Relaxed structures from a DFT study of an O vacancy near the interface of amorphous SiO2 on amorphous InGaZnO4 (model 2)

They can include metastable forms and reference structures, such as a clean host or a free molecule. Learned potentials proposed many of the starting structures, and made any amorphous part.

A reaction's end (ClGa20HIn20O149Si35Zn20), relaxed in HSE06:
246
Lattice="11 0 0 0 11 0 0 0 26.7144" pbc="T T T"
O 6.981 1.416 0.149
In 8.386 5.685 0.068
In 0.019 9.012 0.052
O 3.532 9.056 0.057
Zn 9.034 1.132 0.211
Zn 10.733 3.487 0.628
O 7.231 3.924 0.601
O 6.781 6.884 0.74
Zn 5.893 0.103 0.933
O 6.835 9.442 0.887
O 9.773 10.531 0.973
Ga 2.562 10.51 1.09
Zn 2.709 7.565 1.196
O 9.792 7.831 1.315
Zn 2.362 2.559 1.736
O 4.007 6.266 1.703
O 9.512 2.379 1.754
O 1.488 9.15 1.788
O 4.246 10.989 1.79
O 1.005 4.055 2.033
O 1.655 0.841 2.146
O 9.092 5.322 2.076
In 8.529 9.221 2.248
Zn 10.743 6.528 2.327
Zn 10.578 0.735 2.422
In 7.926 3.419 2.621
In 5.771 6.653 2.584
O 1.519 6.825 2.938
O 3.54 3.352 2.967
In 2.883 5.27 3.194
O 6.613 2.021 3.399
O 7.488 7.647 3.45
Ga 4.558 10.268 3.488
O 8.935 10.806 3.524
Ga 1.639 8.584 3.627
O 6.781 5.082 3.655
O 3.528 8.767 3.732
In 0.104 3.622 3.842
Ga 8.516 5.991 3.809
O 6.354 10.194 3.777
Zn 4.814 2.407 4.038
O 0.162 1.64 4.214
Zn 1.912 0.813 4.263
Ga 7.37 0.656 4.409
O 9.17 4.052 4.387
O 4.452 6.276 4.42
O 10.089 6.71 4.413
O 3.857 0.633 4.509
O 0.914 10.003 4.604
Zn 10.084 0.113 5.139
O 1.551 4.66 5.085
Zn 6.879 8.684 5.12
Ga 5.74 5.159 5.33
Ga 3.708 7.727 5.459
O 1.775 7.79 5.549
O 8.607 1.336 5.645
O 4.563 3.677 5.595
O 5.016 9.024 5.97
Ga 2.77 3.638 6.139
In 0.242 6.361 6.119
O 6.624 6.735 6.149
O 8.295 9.569 6.115
O 6.144 0.98 6.279
O 2.34 1.833 6.277
In 8.993 3.244 6.391
O 7.037 4.233 6.415
In 4.294 0.079 6.536
Ga 1.084 9.494 6.461
O 10.998 10.996 6.907
O 3.926 6.709 7.049
O 9.529 5.324 7.09
Zn 7.827 0.39 7.29
Zn 6.129 2.708 7.293
Ga 7.718 5.802 7.335
O 2.68 9.899 7.273
Ga 0.872 1.519 7.406
O 10.842 3.033 7.376
Zn 5.529 7.761 7.498
O 10.857 8.357 7.471
Ga 9.03 8.847 7.594
O 2.781 4.142 7.892
O 8.024 2.291 8.132
O 1.021 6.121 8.185
Ga 2.918 5.971 8.367
O 8.196 7.401 8.36
O 4.361 0.641 8.613
Zn 10.889 4.551 8.595
O 8.347 10.129 8.795
Zn 3.28 2.554 8.914
O 5.349 3.097 9.017
O 5.393 8.783 9.044
O 1.601 1.502 9.098
O 7.126 5.282 9.077
In 3.507 9.725 9.187
Ga 0.606 7.842 9.263
O 2.51 7.782 9.584
Ga 8.566 2.725 9.812
O 4.08 5.777 9.829
Ga 8.647 6.204 9.843
Ga 5.58 4.689 9.919
Zn 9.79 10.592 10.04
O 9.454 4.415 10.123
O 0.443 9.584 10.111
O 9.909 1.53 10.21
O 10.27 7.084 10.268
In 6.985 8.974 10.303
In 5.231 1.369 10.416
Ga 0.642 2.021 10.55
O 3.668 2.672 10.902
O 1.019 3.813 10.922
O 7.3 2.184 11.081
O 3.418 10.584 11.067
Ga 3.592 7.096 11.162
O 7.804 7.148 11.203
O 6.055 10.655 11.294
O 8.675 9.743 11.535
Ga 2.713 3.929 11.745
O 5.821 4.789 11.749
O 5.218 7.886 11.837
In 1.514 10.133 11.803
Zn 10.575 4.742 11.906
O 0.87 1.123 12.127
O 2.93 5.714 12.284
In 9.57 7.959 12.278
O 2.643 8.286 12.343
In 7.611 0.441 12.391
Zn 6.777 3.396 12.65
In 4.35 9.656 12.721
In 6.567 6.455 12.792
O 10.729 6.355 12.883
Zn 1.34 7.211 13.341
O 6.15 1.777 13.442
O 0.271 9.054 13.425
O 2.493 3.523 13.526
O 7.922 4.732 13.529
O 10.209 3.47 13.55
O 8.922 0.681 13.844
O 2.385 10.519 13.824
In 0.845 2.17 13.885
O 8.062 7.587 13.852
O 5.482 10.442 14.204
In 3.293 5.256 14.336
O 5.11 6.408 14.433
Si 9.028 4.06 14.521
Si 1.105 9.919 14.567
Si 5.535 0.968 14.716
O 0.096 0.121 15.012
O 4.095 1.598 15.108
Si 9.463 10.97 15.148
O 2.102 6.665 15.341
O 8.942 9.471 15.346
O 8.191 2.958 15.363
Si 8.11 8.105 15.384
O 1.564 2.46 15.725
O 9.689 4.969 15.693
Si 5.239 7.28 15.824
O 6.565 8.162 15.88
O 1.428 9.083 15.901
O 6.492 1.119 16.027
Si 3.113 2.467 16.021
O 3.995 8.294 16.002
O 3.805 4.046 16.077
Si 2.449 7.925 16.349
O 9.084 0.757 16.495
Si 7.881 1.823 16.462
O 8.844 7.221 16.503
Si 9.171 5.738 17.015
O 5.132 6.144 16.974
Si 4.568 4.701 17.406
O 3.231 2.056 17.561
O 7.876 5.052 17.692
O 5.716 3.728 17.911
O 7.882 2.414 17.961
O 2.334 7.869 17.978
O 10.253 5.802 18.183
O 0.926 0.806 18.326
Si 7.235 3.791 18.464
O 3.534 4.871 18.604
Si 2.132 1.863 18.709
O 1.418 3.21 19.231
O 10.195 9.733 19.21
H 1.159 6.557 19.301
Si 0.073 0.089 19.509
Si 2.873 8.175 19.495
Si 10.804 6.209 19.641
O 3.424 9.687 19.578
O 3.111 1.301 19.872
O 3.948 7.051 19.873
O 7.332 3.895 20.068
Si 3.777 5.459 20.099
O 10.046 1.117 20.244
O 9.924 7.394 20.339
Si 9.535 8.956 20.52
Si 2.832 10.872 20.542
O 10.93 4.893 20.602
O 1.228 10.752 20.602
Si 1.251 3.947 20.661
O 5.152 5.049 20.774
O 7.928 9.01 20.858
O 2.539 4.898 20.96
Cl 1.736 8.055 21.232
Si 6.478 4.377 21.363
Si 9.535 0.561 21.685
O 10.029 9.97 21.742
O 7.919 0.484 21.764
O 1.18 2.796 21.792
O 3.444 10.896 22.002
Si 7.403 9.963 22.1
O 7.306 5.431 22.241
O 5.802 9.85 22.199
O 5.987 3.127 22.264
O 10.134 1.498 22.845
Si 4.636 10.614 23.02
Si 0.547 2.227 23.154
O 8.831 7.343 23.335
O 9.586 4.924 23.415
Si 8.242 5.835 23.503
O 5.253 0.981 23.615
O 7.986 9.705 23.598
Si 5.469 2.571 23.67
O 1.421 1.185 24.041
O 4.042 3.222 24.165
O 0.483 3.45 24.187
O 3.995 9.786 24.23
O 0.927 5.964 24.282
Si 8.931 8.611 24.34
Si 10.768 4.847 24.485
O 6.577 2.922 24.804
O 3.232 7.298 24.767
O 10.377 9.065 24.817
O 7.539 5.645 24.914
Si 4.036 8.602 25.314
Si 2.078 6.324 25.363
O 5.608 8.246 25.46
Si 1.227 1.254 25.657
Si 3.508 3.462 25.674
O 8.189 8.198 25.747
O 2.813 4.907 25.826
O 10.223 4.856 26.034
O 10.812 1.823 26.189
O 2.408 2.34 26.241
O 1.543 10.796 26.263
Si 6.392 2.889 26.411
Si 6.786 8.214 26.528
O 1.351 7.085 26.586
O 4.782 3.136 26.662
